Relaxed point defects in Li7TaO6 (R3)

Each is one defect in a periodic cell, named by the atoms that it adds and removes. Nearby atoms may have rearranged, and its site needn't be the most stable one. Unless it was free, the lattice is the bulk crystal's, which may come from another functional.

One interstitial Li atom (Li8O6Ta, net moment 1 μB), relaxed in r2SCAN with the lattice free:
15
Lattice="5.4839 -0.0645 -0.028 2.7978 -4.6808 0.0015 2.7875 -1.565 -5.1066" pbc="T T T"
Li 2.723 -1.524 -4.911
Ta 5.373 -3.047 -4.787
Li 8.029 -4.568 -4.668
O 3.637 -3.058 -3.564
O 6.283 -4.493 -3.542
O 6.116 -1.636 -3.547
Li 4.458 -4.755 -2.981
Li 7.362 -3.002 -2.943
Li 4.267 -1.377 -2.918
Li 3.687 -3.151 -1.552
Li 6.078 -1.591 -1.554
Li 6.294 -4.453 -1.485
O 7.324 -2.957 -0.95
O 4.47 -4.715 -0.927
O 4.319 -1.469 -0.906
